Relaxed structures from a DFT study of these cases:
- a Si dangling bond (backed by three Si) with added F near the interface of Si2N2O on Si(001)
- a Si dangling bond (backed by three Si) near the interface of Si2N2O on Si(001)

They can include metastable forms and reference structures, such as a clean host or a free molecule. Learned potentials proposed many of the starting structures, and made any amorphous part.

A periodic cell (FH8N50O25Si161, charge +1), relaxed in r2SCAN:
245
Lattice="11.5491 0 0 0 11.5491 0 -0.0578 0.2343 28.0609" pbc="T T T"
O 7.364 7.475 0.105
N 11.335 0.233 0.171
N 3.506 3.337 0.351
Si 9.498 3.912 0.712
Si 6.548 11.485 0.666
Si 1.391 0.336 0.889
Si 5.103 3.698 0.913
Si 5.9 7.63 0.861
Si 1.377 7.77 0.906
Si 9.71 0.1 0.982
Si 10.485 7.809 0.993
Si 2.085 4.029 1.13
Si 1.915 9.809 2.045
Si 5.821 1.812 2.107
Si 9.633 5.868 2.083
Si 5.97 9.644 2.1
Si 5.599 5.705 2.185
Si 9.535 2.068 2.253
Si 9.769 9.675 2.255
Si 1.693 2.095 2.413
Si 1.94 5.981 2.363
Si 7.651 5.807 3.441
Si 3.914 9.76 3.382
Si 3.824 1.911 3.487
Si 7.629 1.993 3.585
Si 11.493 5.767 3.587
Si 7.795 9.619 3.565
Si 0.11 9.75 3.613
Si 11.38 2.05 3.733
Si 3.845 5.928 3.688
Si 3.861 0.045 4.9
Si 3.834 3.881 4.87
Si 7.673 3.938 4.904
Si 7.683 7.696 4.903
Si 0.014 7.755 4.902
Si 3.891 7.895 4.923
Si 7.699 11.586 4.906
Si -0.005 0.086 5.003
Si 11.482 3.951 5.057
Si 5.742 3.932 6.247
Si 9.623 7.726 6.245
Si 1.954 0.07 6.294
Si 9.598 0.061 6.29
Si 1.934 3.892 6.276
Si 9.544 3.928 6.345
Si 1.948 7.786 6.267
Si 5.792 7.824 6.319
Si 5.782 11.589 6.285
Si 5.758 2.008 7.609
Si 1.938 5.831 7.614
Si 5.731 5.842 7.627
Si 9.609 9.666 7.568
Si 1.924 1.993 7.656
Si 9.581 1.983 7.672
Si 9.587 5.848 7.687
Si 1.941 9.696 7.654
Si 5.87 9.721 7.732
Si -0.015 2 8.999
Si 3.851 2.021 8.997
Si 7.646 2.027 9.015
Si 0.01 5.8 8.983
Si 3.826 5.819 9.012
Si 7.639 5.808 9.02
Si 0.004 9.694 8.968
Si 3.882 9.718 8.999
Si 7.856 9.722 9.16
F 9.386 9.729 10.187
Si -0.015 7.73 10.306
Si 3.806 7.765 10.322
Si 3.821 0.117 10.36
Si 11.524 0.092 10.355
Si 7.602 0.178 10.426
Si -0.012 3.901 10.391
Si 3.814 3.906 10.413
Si 7.665 3.904 10.414
Si 7.59 7.703 10.364
Si 9.598 0.13 11.743
Si 1.901 0.173 11.71
Si 5.688 7.71 11.716
Si 9.591 7.702 11.65
Si 1.898 7.759 11.676
Si 5.693 0.149 11.785
Si 1.889 3.901 11.808
Si 5.732 3.883 11.791
Si 9.615 3.891 11.771
Si 1.89 9.746 12.934
Si 5.691 9.679 12.976
Si 9.614 9.653 12.955
Si 5.735 5.811 13.122
Si 9.572 5.847 13.066
Si 1.914 5.875 13.103
Si 9.663 1.99 13.186
Si 1.886 2.002 13.254
Si 5.707 2.02 13.264
Si 7.663 9.54 14.217
Si 3.759 9.7 14.329
Si -0.002 9.831 14.287
Si 11.496 5.986 14.396
Si 7.733 1.947 14.53
Si 3.836 5.801 14.514
Si 7.674 5.769 14.475
Si 3.777 2 14.715
Si -0.027 2.054 14.7
Si 7.648 11.377 15.589
Si 7.588 7.743 15.737
Si 3.769 7.808 15.711
Si -0.031 7.996 15.663
Si 7.812 3.889 15.911
Si 0.003 4.192 15.857
Si 3.792 11.446 15.898
Si 11.433 11.506 15.933
Si 3.799 4.008 16.092
Si 9.553 8.221 16.91
Si 5.838 10.698 16.898
Si 1.85 7.869 17.088
Si 5.639 8.176 17.066
Si 5.89 3.671 17.237
Si 9.36 11.122 17.172
Si 9.737 4.42 17.328
Si 1.797 4.653 17.341
Si 1.818 11.111 17.262
O 9.283 1.012 17.998
N 1.689 6.313 18.033
N 1.896 9.45 17.976
N 9.097 9.59 18.048
N 6.084 2.198 18.267
H 10.086 3.353 18.289
O 5.309 7.269 18.434
O 1.493 3.513 18.499
Si 9.768 6.582 18.471
N 1.93 0.665 18.602
N 6.307 4.698 18.627
Si 6.156 0.501 18.731
N 8.257 7.154 19.092
Si 1.727 2.21 19.424
Si 5.499 5.98 19.428
Si 8.852 1.464 19.487
Si 6.645 3.269 19.51
Si 8.297 8.848 19.483
N 11.02 7.048 19.647
N 4.857 11.213 19.604
Si 3.317 0.346 19.712
Si 1.115 6.561 19.693
Si 1.651 9.459 19.688
N 7.502 0.48 19.873
H 7.911 6.673 19.918
O 6.813 9.388 19.923
N 3.374 2.054 19.961
N 8.245 3.022 19.968
N 4.105 5.138 19.998
O 0.072 9.659 20.021
N 2.106 7.916 20.341
O 10.129 1.171 20.44
N 2.516 10.633 20.603
Si 4.119 3.413 20.665
Si 10.844 8.407 20.724
Si 5.512 10.01 20.749
O 5.712 3.124 20.847
N 1.337 5.315 20.787
O 6.271 6.476 20.832
N 0.81 2.488 20.94
N 9.225 8.789 20.945
Si 2.999 5.472 21.248
N 4.728 8.589 21.431
Si 7.497 0.337 21.592
Si 10.848 2.067 21.592
Si 8.437 3.271 21.686
O 10.049 3.498 21.787
Si 1.339 3.902 21.788
Si 3.078 8.131 21.811
N 3.056 3.877 21.877
N 6.03 11.135 21.986
H 7.695 4.443 22.128
Si 5.909 7.453 22.11
O -0.02 8.205 22.187
Si 2.421 10.78 22.279
N 8.718 10.98 22.338
N 8.041 1.773 22.488
N 3.054 6.582 22.521
Si 8.684 9.296 22.487
N 7.165 8.485 22.747
O 3.614 11.735 22.709
O 1.072 11.421 22.843
N 2.597 9.262 22.989
Si 5.133 0.324 23.214
N 10.754 1.424 23.216
Si 9.14 0.718 23.409
N 5.174 2.035 23.381
H 6.053 2.534 23.412
N 0.807 4.26 23.438
N 5.382 6.389 23.467
H 6.77 8.839 23.62
Si 11.103 8.08 23.748
Si 0.815 1.084 23.89
O 7.948 6.069 23.863
N 10.536 6.502 23.934
N 9.735 9.127 23.92
N 2.204 2.121 23.959
Si 3.776 5.975 23.994
Si 3.879 2.607 24.296
N 3.498 4.314 24.441
Si 11.319 5.105 24.423
Si 6.529 5.97 24.612
Si 2.202 9.367 24.645
Si 1.893 3.674 24.665
Si 9.212 5.948 24.82
N 0.883 8.226 24.848
N 5.402 11.352 24.811
N 8.524 11.568 24.906
N 9.873 4.356 25.014
H 1.798 10.706 24.951
H 5.214 10.406 25.117
O 6.554 4.467 25.222
Si 9.208 10.036 25.285
N 3.21 6.785 25.412
O 0.57 0.716 25.454
O 3.464 9.299 25.739
O 6.436 7.11 25.781
N 0.666 5.542 25.877
Si 1.513 6.99 25.875
N 4.131 2.075 25.966
Si 5.418 0.97 26.065
N 6.864 1.952 26.144
O 8.079 9.195 26.116
O 8.922 6.688 26.241
N 9.795 1.741 26.328
N 1.632 3.244 26.334
O 10.413 10.493 26.292
Si 8.26 0.982 26.365
Si 9.764 3.436 26.441
Si 10.98 0.48 26.542
Si 6.878 3.621 26.592
Si 7.704 7.705 26.604
Si 3.557 7.946 26.649
Si 2.944 2.436 27.136
Si 0.797 4.426 27.252
N 8.371 3.884 27.363
N 1.994 7.678 27.393
O 5.452 11.654 27.458
O 5.786 4.234 27.576
H 10.027 8.181 27.642
N 10.791 3.982 27.696
O 4.719 8.023 27.736
O 2.414 1.018 27.79
N 8.148 0.289 28.009

A periodic cell (FH8N50O25Si161, charge +1), relaxed in HSE06:
245
Lattice="11.5491 0 0 0 11.5491 0 -0.0578 0.2343 28.0609" pbc="T T T"
O 7.348 7.49 0.095
N 11.325 0.236 0.164
N 3.505 3.343 0.357
Si 9.498 3.923 0.712
Si 6.547 11.507 0.665
Si 5.887 7.645 0.85
Si 1.377 0.345 0.886
Si 5.1 3.716 0.914
Si 1.362 7.774 0.898
Si 9.703 0.115 0.972
Si 10.475 7.821 0.999
Si 2.082 4.036 1.127
Si 1.894 9.819 2.028
Si 5.824 1.836 2.09
Si 9.62 5.883 2.076
Si 5.963 9.661 2.085
Si 9.529 2.079 2.24
Si 5.582 5.731 2.178
Si 9.756 9.695 2.247
Si 1.676 2.104 2.399
Si 1.922 5.994 2.356
Si 7.639 5.836 3.436
Si 3.899 9.777 3.362
Si 3.821 1.95 3.454
Si 7.622 2.022 3.573
Si 11.472 5.791 3.585
Si 7.784 9.637 3.56
Si 0.094 9.768 3.604
Si 11.362 2.073 3.725
Si 3.826 5.953 3.68
Si 3.856 0.083 4.846
Si 3.839 3.905 4.849
Si 7.677 0.064 4.878
Si 7.665 3.964 4.884
Si 7.677 7.722 4.905
Si 11.532 7.784 4.896
Si 3.868 7.92 4.905
Si 11.515 0.106 4.985
Si 11.476 3.971 5.042
Si 1.952 0.155 6.228
Si 5.741 3.947 6.239
Si 5.757 0.071 6.255
Si 9.56 0.117 6.28
Si 1.936 3.933 6.25
Si 9.535 3.973 6.319
Si 1.915 7.811 6.253
Si 5.765 7.811 6.297
Si 9.609 7.769 6.279
Si 1.935 2.044 7.638
Si 5.759 2.021 7.601
Si 5.732 5.846 7.629
Si 1.958 5.855 7.607
Si 9.507 9.737 7.604
Si 1.962 9.779 7.559
Si 9.566 2.04 7.653
Si 9.567 5.867 7.688
Si 5.756 9.724 7.667
Si 11.522 10.153 8.714
Si 0.01 5.745 8.945
Si 3.85 2.032 8.991
Si 7.65 2.015 9.011
Si 11.528 2.105 8.96
Si 3.829 5.81 9.018
Si 7.638 5.825 9.03
Si 3.819 9.723 9.032
Si 7.654 9.729 9.068
F 0.076 8.85 9.873
Si 3.815 7.739 10.334
Si 3.84 0.135 10.364
Si 7.65 0.128 10.407
Si 11.525 0.258 10.353
Si -0.008 3.912 10.434
Si 3.82 3.899 10.425
Si 7.655 3.898 10.421
Si 7.64 7.749 10.358
Si 0.009 7.279 10.651
Si 1.914 0.139 11.71
Si 9.537 7.631 11.743
Si 5.715 7.719 11.714
Si 9.607 11.637 11.714
Si 5.724 0.124 11.78
Si 1.906 3.864 11.835
Si 5.732 3.871 11.805
Si 9.597 3.865 11.782
Si 1.996 7.643 11.821
Si 9.642 9.633 12.947
Si 1.889 9.71 12.953
Si 5.694 9.67 12.988
Si 5.746 5.803 13.128
Si 9.541 5.779 13.149
Si 9.655 1.948 13.191
Si 1.959 5.776 13.218
Si 1.887 1.956 13.273
Si 5.718 1.998 13.267
Si 7.671 9.527 14.2
Si 3.769 9.679 14.337
Si 0 9.803 14.296
Si 11.492 5.958 14.429
Si 7.73 1.919 14.539
Si 7.644 5.741 14.525
Si 3.889 5.761 14.571
Si 3.789 1.961 14.719
Si 11.515 2.013 14.704
Si 7.66 11.344 15.598
Si 7.596 7.742 15.741
Si 3.776 7.79 15.732
Si -0.023 7.977 15.685
Si 7.808 3.853 15.936
Si -0.005 4.156 15.881
Si 3.795 11.415 15.915
Si 11.438 11.471 15.955
Si 3.811 3.964 16.118
Si 9.551 8.209 16.921
Si 5.846 10.672 16.905
Si 1.854 7.85 17.098
Si 5.652 8.164 17.071
Si 9.363 11.102 17.177
Si 5.89 3.631 17.255
Si 9.726 4.402 17.341
Si 1.798 4.625 17.347
Si 1.831 11.085 17.273
O 9.285 0.986 18.008
N 1.686 6.288 18.035
N 1.907 9.429 17.986
N 9.104 9.575 18.053
N 6.083 2.169 18.282
H 10.056 3.335 18.304
O 5.326 7.235 18.421
O 1.497 3.481 18.497
Si 9.77 6.571 18.476
N 1.944 0.644 18.609
N 6.304 4.665 18.635
Si 6.16 0.476 18.741
N 8.261 7.147 19.093
Si 1.734 2.189 19.434
Si 5.501 5.955 19.428
Si 8.851 1.441 19.494
Si 6.642 3.24 19.524
Si 8.302 8.84 19.484
N 11.021 7.032 19.647
N 4.862 11.195 19.607
Si 3.323 0.327 19.718
Si 1.116 6.543 19.692
Si 1.659 9.439 19.693
N 7.501 0.462 19.882
H 7.898 6.669 19.911
O 6.818 9.381 19.925
N 3.376 2.034 19.974
N 8.245 2.999 19.97
N 4.107 5.116 20
O 0.082 9.639 20.028
N 2.108 7.895 20.342
O 10.128 1.156 20.444
N 2.528 10.611 20.61
Si 4.118 3.399 20.67
Si 10.848 8.391 20.723
N 1.342 5.297 20.786
O 6.266 6.462 20.829
Si 5.52 10.001 20.757
N 0.811 2.474 20.941
O 5.709 3.106 20.857
N 9.231 8.784 20.943
Si 2.999 5.46 21.246
N 4.731 8.582 21.433
Si 7.496 0.327 21.598
Si 10.848 2.052 21.592
Si 8.441 3.251 21.684
O 10.05 3.48 21.781
Si 1.341 3.886 21.792
Si 3.081 8.122 21.806
N 3.057 3.867 21.881
N 6.028 11.13 21.994
H 7.702 4.425 22.126
Si 5.907 7.441 22.105
O -0.03 8.184 22.189
Si 2.424 10.767 22.285
N 8.713 10.968 22.345
N 8.045 1.758 22.488
N 3.065 6.573 22.513
Si 8.684 9.286 22.484
N 7.163 8.476 22.735
O 3.615 11.715 22.729
O 1.082 11.425 22.839
N 2.589 9.246 22.987
Si 5.132 0.319 23.226
N 10.755 1.411 23.212
Si 9.143 0.709 23.407
N 5.167 2.029 23.392
H 6.042 2.531 23.411
N 0.799 4.252 23.436
N 5.382 6.386 23.468
H 6.761 8.843 23.597
Si 11.094 8.071 23.748
Si 0.816 1.082 23.888
O 7.948 6.063 23.867
N 10.529 6.497 23.947
N 9.731 9.123 23.917
N 2.196 2.127 23.963
Si 3.776 5.971 23.991
Si 3.868 2.606 24.3
N 3.49 4.315 24.442
Si 11.313 5.097 24.42
Si 6.529 5.976 24.615
Si 2.186 9.352 24.64
Si 1.886 3.682 24.672
Si 9.206 5.944 24.83
N 0.873 8.212 24.846
N 5.405 11.356 24.824
H 1.764 10.688 24.936
N 8.528 11.574 24.907
N 9.871 4.357 25.022
H 5.187 10.42 25.138
O 6.556 4.481 25.236
Si 9.206 10.039 25.28
O 0.565 0.709 25.449
N 3.206 6.793 25.403
O 3.442 9.303 25.739
O 6.435 7.123 25.772
N 0.684 5.521 25.861
Si 1.511 6.98 25.867
N 4.126 2.083 25.97
Si 5.418 0.984 26.066
N 6.864 1.963 26.145
O 8.083 9.197 26.111
O 8.911 6.689 26.244
N 9.795 1.745 26.326
N 1.631 3.237 26.338
O 10.409 10.495 26.286
Si 8.259 0.989 26.365
Si 9.763 3.438 26.448
Si 10.974 0.48 26.537
Si 6.88 3.63 26.6
Si 7.699 7.713 26.598
Si 3.542 7.95 26.645
Si 2.942 2.439 27.143
Si 0.798 4.421 27.248
N 8.374 3.885 27.37
N 1.982 7.669 27.387
O 5.45 11.677 27.462
O 5.795 4.248 27.585
H 10.012 8.191 27.65
N 10.789 3.993 27.697
O 4.702 8.029 27.732
O 2.41 1.024 27.797
N 8.144 0.302 28.004

A periodic cell (FH8N50O25Si161, charge -1), relaxed in HSE06:
245
Lattice="11.5491 0 0 0 11.5491 0 -0.0578 0.2343 28.0609" pbc="T T T"
O 7.342 7.485 0.094
N 11.323 0.227 0.164
N 3.502 3.326 0.362
Si 9.495 3.91 0.723
Si 6.54 11.495 0.676
Si 1.377 0.328 0.894
Si 5.099 3.692 0.929
Si 5.881 7.633 0.862
Si 1.356 7.759 0.912
Si 9.699 0.1 0.98
Si 10.47 7.803 1.009
Si 2.077 4.014 1.143
Si 1.888 9.802 2.041
Si 5.818 1.812 2.113
Si 9.615 5.862 2.085
Si 5.958 9.648 2.095
Si 9.521 2.063 2.246
Si 5.582 5.707 2.182
Si 9.749 9.678 2.255
Si 1.67 2.079 2.413
Si 1.917 5.973 2.368
Si 7.636 5.815 3.447
Si 3.894 9.758 3.376
Si 3.81 1.917 3.482
Si 7.626 1.987 3.595
Si 11.463 5.764 3.593
Si 7.778 9.618 3.574
Si 0.084 9.746 3.617
Si 11.35 2.047 3.736
Si 3.828 5.925 3.687
Si 3.835 0.05 4.88
Si 3.834 3.879 4.869
Si 7.674 3.938 4.892
Si 7.664 7.702 4.917
Si 11.513 7.752 4.902
Si 3.873 7.891 4.907
Si 7.683 11.581 4.917
Si 11.494 0.084 5.002
Si 11.477 3.945 5.053
Si 5.75 3.936 6.243
Si 1.913 7.769 6.227
Si 1.917 0.083 6.257
Si 1.931 3.891 6.279
Si 9.539 3.935 6.337
Si 5.76 7.828 6.32
Si 9.587 7.752 6.294
Si 5.75 11.582 6.277
Si 9.564 11.588 6.334
Si 5.766 2.007 7.599
Si 1.943 5.833 7.611
Si 5.74 5.842 7.626
Si 1.867 9.693 7.558
Si 1.926 1.987 7.654
Si 9.58 1.993 7.664
Si 9.586 5.841 7.688
Si 5.654 9.723 7.727
Si 9.543 9.672 7.689
Si 3.862 2.041 8.992
Si 7.657 2.003 9.014
Si 11.527 2 8.998
Si 0.01 5.802 8.983
Si 3.837 5.8 9.011
Si 7.649 5.836 9.028
Si 7.612 9.72 9.033
Si 11.517 9.691 8.981
Si 3.655 9.718 9.122
F 2.101 9.741 10.197
Si 0.016 7.725 10.315
Si 3.872 7.702 10.343
Si -0.012 0.094 10.358
Si 7.671 0.11 10.404
Si 3.888 0.181 10.382
Si 0.002 3.9 10.396
Si 3.815 3.905 10.419
Si 7.664 3.902 10.412
Si 7.657 7.772 10.356
Si 9.628 7.726 11.626
Si 9.625 0.111 11.718
Si 1.934 0.18 11.734
Si 1.942 7.745 11.703
Si 5.749 7.711 11.718
Si 5.758 0.147 11.786
Si 1.894 3.897 11.828
Si 5.736 3.882 11.794
Si 9.617 3.894 11.762
Si 9.639 9.656 12.941
Si 1.916 9.745 12.969
Si 5.697 9.678 12.982
Si 5.758 5.811 13.127
Si 1.917 5.869 13.123
Si 9.579 5.862 13.058
Si 9.661 1.981 13.179
Si 1.884 1.996 13.273
Si 5.732 2.019 13.27
Si 7.675 9.545 14.194
Si 3.78 9.699 14.349
Si 0.01 9.827 14.286
Si 11.492 5.985 14.399
Si 7.744 1.947 14.537
Si 3.851 5.798 14.511
Si 7.686 5.774 14.476
Si 3.789 1.991 14.712
Si 11.516 2.045 14.701
Si 7.665 11.365 15.59
Si 3.78 7.802 15.723
Si 7.603 7.756 15.726
Si -0.023 7.997 15.67
Si 7.827 3.893 15.914
Si -0.008 4.188 15.862
Si 3.804 11.444 15.915
Si 11.439 11.493 15.947
Si 3.812 4.005 16.088
Si 9.555 8.226 16.911
Si 5.853 10.688 16.895
Si 1.854 7.865 17.082
Si 5.656 8.173 17.058
Si 5.898 3.667 17.23
Si 9.368 11.119 17.166
Si 9.733 4.426 17.332
Si 1.8 4.641 17.326
Si 1.833 11.103 17.26
O 9.286 1.002 18.011
N 1.69 6.302 18.032
N 1.908 9.445 17.986
N 9.105 9.592 18.056
N 6.085 2.191 18.268
H 10.055 3.365 18.307
O 5.333 7.258 18.428
O 1.504 3.499 18.491
Si 9.768 6.588 18.463
N 1.942 0.656 18.614
N 6.308 4.685 18.633
Si 6.159 0.493 18.724
N 8.264 7.161 19.1
Si 1.735 2.204 19.422
Si 5.505 5.973 19.422
Si 8.848 1.457 19.489
Si 6.64 3.256 19.51
Si 8.306 8.855 19.475
N 11.024 7.046 19.644
N 4.863 11.214 19.608
Si 3.321 0.341 19.713
Si 1.117 6.554 19.679
Si 1.663 9.451 19.686
N 7.496 0.481 19.881
H 7.912 6.684 19.923
O 6.824 9.394 19.939
N 3.374 2.048 19.976
N 8.241 3.013 19.972
N 4.111 5.132 20
O 0.09 9.653 20.043
N 2.111 7.906 20.341
O 10.12 1.171 20.449
N 2.534 10.621 20.612
Si 4.119 3.415 20.662
Si 10.851 8.398 20.72
O 5.709 3.119 20.849
N 1.342 5.312 20.784
O 6.264 6.473 20.833
Si 5.519 10.017 20.751
N 0.807 2.49 20.937
N 9.235 8.797 20.941
Si 2.999 5.474 21.24
N 4.731 8.597 21.437
Si 7.493 0.338 21.594
Si 10.846 2.068 21.59
Si 8.434 3.258 21.682
O 10.043 3.492 21.787
Si 1.342 3.9 21.786
Si 3.08 8.133 21.803
N 3.058 3.881 21.877
N 6.027 11.14 21.996
H 7.695 4.43 22.129
Si 5.906 7.453 22.106
O -0.033 8.179 22.189
Si 2.423 10.774 22.285
N 8.71 10.978 22.342
N 8.04 1.767 22.491
N 3.067 6.584 22.511
Si 8.685 9.294 22.478
N 7.169 8.476 22.742
O 3.612 11.717 22.744
O 1.081 11.434 22.84
N 2.582 9.252 22.987
Si 5.132 0.324 23.229
N 10.752 1.419 23.21
Si 9.139 0.716 23.407
N 5.162 2.034 23.393
H 6.036 2.537 23.414
N 0.8 4.26 23.433
N 5.381 6.392 23.47
H 6.785 8.819 23.62
Si 11.09 8.069 23.747
Si 0.812 1.09 23.888
O 7.945 6.054 23.867
N 9.732 9.128 23.912
N 2.192 2.136 23.962
Si 3.774 5.977 23.989
N 10.524 6.496 23.951
Si 3.862 2.608 24.305
N 3.488 4.32 24.443
Si 11.311 5.097 24.423
Si 6.526 5.976 24.617
Si 2.18 9.348 24.642
Si 1.882 3.691 24.678
Si 9.202 5.937 24.832
N 0.869 8.204 24.845
N 5.407 11.357 24.825
H 1.746 10.68 24.938
N 8.525 11.574 24.905
N 9.871 4.353 25.022
H 5.185 10.422 25.136
O 6.548 4.483 25.243
Si 9.207 10.041 25.277
O 0.56 0.712 25.446
N 3.203 6.796 25.401
O 3.434 9.302 25.742
O 6.437 7.129 25.766
N 0.689 5.511 25.86
Si 1.51 6.975 25.871
N 4.12 2.077 25.97
Si 5.417 0.983 26.071
N 6.863 1.96 26.138
O 8.086 9.192 26.106
O 8.905 6.683 26.243
N 9.792 1.741 26.321
N 1.631 3.232 26.339
O 10.412 10.494 26.276
Si 8.256 0.984 26.371
Si 10.973 0.479 26.542
Si 9.76 3.434 26.451
Si 6.877 3.623 26.604
Si 7.698 7.712 26.604
Si 3.535 7.949 26.652
Si 2.937 2.429 27.152
Si 0.798 4.411 27.26
N 8.371 3.881 27.366
N 1.977 7.662 27.39
O 5.448 11.675 27.462
O 5.784 4.22 27.589
N 10.785 3.988 27.695
O 4.703 8.021 27.728
H 10.011 8.17 27.657
O 2.4 1.011 27.791
N 8.139 0.294 28.001

A periodic cell (FH8N50O25Si161, net moment 1 μB), relaxed in HSE06:
245
Lattice="11.5491 0 0 0 11.5491 0 -0.0578 0.2343 28.0609" pbc="T T T"
O 7.348 7.482 0.092
N 11.326 0.232 0.164
N 3.504 3.339 0.352
Si 9.5 3.918 0.719
Si 6.546 11.501 0.67
Si 1.379 0.338 0.89
Si 5.101 3.71 0.911
Si 5.887 7.636 0.854
Si 1.359 7.769 0.903
Si 9.703 0.109 0.978
Si 10.476 7.814 1.002
Si 2.082 4.029 1.133
Si 1.894 9.812 2.031
Si 5.824 1.832 2.086
Si 9.623 5.876 2.083
Si 5.963 9.652 2.084
Si 9.531 2.073 2.244
Si 5.586 5.718 2.178
Si 9.755 9.687 2.249
Si 1.677 2.096 2.402
Si 1.92 5.988 2.361
Si 7.639 5.829 3.436
Si 3.902 9.769 3.359
Si 3.825 1.945 3.453
Si 7.62 2.016 3.571
Si 11.473 5.785 3.594
Si 7.782 9.63 3.56
Si 0.093 9.759 3.607
Si 11.364 2.061 3.73
Si 3.829 5.943 3.679
Si 3.861 0.075 4.839
Si 7.679 0.059 4.876
Si 3.838 3.896 4.854
Si 7.668 3.957 4.886
Si 7.679 7.715 4.907
Si 11.532 7.778 4.907
Si 3.868 7.912 4.904
Si 11.515 0.095 4.994
Si 11.477 3.961 5.047
Si 1.96 0.144 6.225
Si 5.742 3.945 6.242
Si 5.758 0.07 6.252
Si 9.559 0.101 6.286
Si 1.935 3.923 6.26
Si 9.536 3.959 6.327
Si 1.923 7.807 6.258
Si 5.766 7.811 6.299
Si 9.604 7.764 6.289
Si 1.927 2.026 7.639
Si 5.758 2.016 7.602
Si 1.953 5.85 7.609
Si 5.734 5.846 7.632
Si 9.506 9.725 7.605
Si 1.964 9.776 7.553
Si 9.573 2.021 7.657
Si 9.574 5.857 7.691
Si 5.753 9.727 7.668
Si 11.521 10.188 8.685
Si 3.847 2.029 8.988
Si 7.651 2.013 9.01
Si 11.529 2.079 8.969
Si 0.012 5.738 8.954
Si 3.827 5.812 9.019
Si 7.642 5.825 9.03
Si 3.815 9.724 9.025
Si 7.655 9.723 9.058
F 0.109 8.827 9.818
Si 3.813 7.746 10.334
Si 3.835 0.134 10.364
Si 7.653 0.123 10.404
Si 11.523 0.24 10.37
Si -0.004 3.909 10.432
Si 3.819 3.898 10.424
Si 7.657 3.899 10.422
Si 7.642 7.752 10.358
Si 0.009 7.287 10.644
Si 1.912 0.15 11.716
Si 9.605 0.1 11.722
Si 5.716 7.721 11.709
Si 9.541 7.656 11.734
Si 5.723 0.126 11.774
Si 1.903 3.875 11.832
Si 5.733 3.874 11.802
Si 9.603 3.878 11.78
Si 1.993 7.659 11.814
Si 9.634 9.645 12.95
Si 1.895 9.718 12.952
Si 5.693 9.672 12.986
Si 5.745 5.807 13.125
Si 9.543 5.798 13.138
Si 9.65 1.961 13.189
Si 1.958 5.789 13.207
Si 1.89 1.966 13.27
Si 5.717 2.001 13.263
Si 7.667 9.537 14.205
Si 3.769 9.687 14.34
Si 0 9.81 14.291
Si 11.493 5.966 14.421
Si 7.727 1.929 14.54
Si 7.645 5.752 14.52
Si 3.886 5.769 14.567
Si 3.79 1.97 14.72
Si 11.514 2.021 14.699
Si 7.655 11.355 15.601
Si 7.594 7.749 15.741
Si 3.777 7.797 15.732
Si -0.023 7.983 15.68
Si 7.805 3.865 15.932
Si -0.004 4.164 15.875
Si 3.796 11.425 15.917
Si 11.437 11.478 15.951
Si 3.813 3.974 16.116
Si 9.552 8.217 16.917
Si 5.844 10.677 16.906
Si 1.853 7.855 17.093
Si 5.651 8.172 17.071
Si 9.363 11.108 17.172
Si 5.89 3.639 17.252
Si 9.725 4.41 17.333
Si 1.798 4.63 17.34
Si 1.83 11.091 17.269
O 9.285 0.991 18.011
N 1.686 6.292 18.035
N 1.906 9.434 17.988
N 9.103 9.582 18.056
N 6.082 2.175 18.285
H 10.049 3.348 18.305
O 5.327 7.244 18.426
O 1.499 3.488 18.499
Si 9.768 6.578 18.469
N 1.943 0.647 18.612
N 6.305 4.671 18.638
Si 6.158 0.481 18.739
N 8.261 7.152 19.096
Si 1.734 2.193 19.431
Si 5.502 5.961 19.427
Si 8.849 1.445 19.494
Si 6.64 3.245 19.524
Si 8.303 8.845 19.481
N 11.021 7.035 19.647
N 4.861 11.2 19.612
Si 3.321 0.33 19.718
Si 1.115 6.546 19.688
Si 1.659 9.443 19.691
N 7.499 0.466 19.884
H 7.903 6.673 19.915
O 6.819 9.383 19.932
N 3.375 2.038 19.976
N 8.243 3.002 19.974
N 4.107 5.121 20.001
O 0.083 9.643 20.034
N 2.107 7.897 20.343
O 10.125 1.159 20.448
N 2.528 10.613 20.612
Si 4.118 3.404 20.668
Si 10.848 8.392 20.723
N 1.341 5.302 20.786
O 6.265 6.465 20.831
Si 5.519 10.005 20.757
N 0.809 2.478 20.941
O 5.708 3.112 20.859
N 9.231 8.787 20.943
Si 2.997 5.464 21.244
N 4.73 8.585 21.436
Si 7.496 0.328 21.599
Si 10.847 2.056 21.593
Si 8.438 3.251 21.686
O 10.048 3.482 21.785
Si 1.34 3.89 21.791
Si 3.079 8.124 21.806
N 3.056 3.871 21.88
N 6.028 11.131 21.997
H 7.7 4.424 22.13
Si 5.906 7.444 22.106
O -0.032 8.182 22.189
Si 2.423 10.768 22.286
N 8.713 10.97 22.345
N 8.043 1.759 22.491
N 3.066 6.575 22.513
Si 8.684 9.287 22.483
N 7.165 8.474 22.739
O 3.614 11.714 22.733
O 1.082 11.426 22.841
N 2.586 9.246 22.988
Si 5.132 0.319 23.228
N 10.754 1.412 23.212
Si 9.142 0.709 23.41
N 5.164 2.029 23.392
H 6.039 2.531 23.415
N 0.799 4.252 23.435
N 5.382 6.385 23.468
H 6.772 8.828 23.61
Si 11.093 8.069 23.749
Si 0.814 1.083 23.889
O 7.948 6.059 23.863
N 10.529 6.494 23.947
N 9.731 9.122 23.917
N 2.195 2.128 23.962
Si 3.776 5.971 23.99
Si 3.866 2.605 24.303
N 3.489 4.315 24.442
Si 11.313 5.095 24.422
Si 6.531 5.973 24.612
Si 2.185 9.348 24.642
Si 1.884 3.683 24.675
Si 9.206 5.94 24.828
N 0.872 8.207 24.846
N 5.407 11.356 24.824
H 1.759 10.684 24.938
N 8.526 11.572 24.908
N 9.871 4.354 25.021
H 5.195 10.419 25.138
O 6.56 4.478 25.232
Si 9.206 10.038 25.28
O 0.563 0.707 25.448
N 3.206 6.793 25.401
O 3.441 9.3 25.74
O 6.438 7.122 25.766
N 0.687 5.516 25.86
Si 1.512 6.977 25.869
N 4.124 2.079 25.969
Si 5.419 0.983 26.069
N 6.865 1.961 26.142
O 8.083 9.193 26.108
O 8.911 6.685 26.24
N 9.794 1.743 26.322
N 1.629 3.233 26.337
O 10.411 10.493 26.282
Si 8.259 0.987 26.369
Si 9.762 3.436 26.45
Si 10.974 0.479 26.54
Si 6.88 3.627 26.6
Si 7.7 7.71 26.599
Si 3.541 7.947 26.648
Si 2.94 2.435 27.146
Si 0.799 4.416 27.254
N 8.373 3.883 27.37
N 1.982 7.664 27.388
O 5.452 11.672 27.46
O 5.787 4.244 27.575
N 10.788 3.991 27.695
O 4.706 8.022 27.727
H 10.008 8.182 27.654
O 2.407 1.018 27.793
N 8.144 0.298 28.003
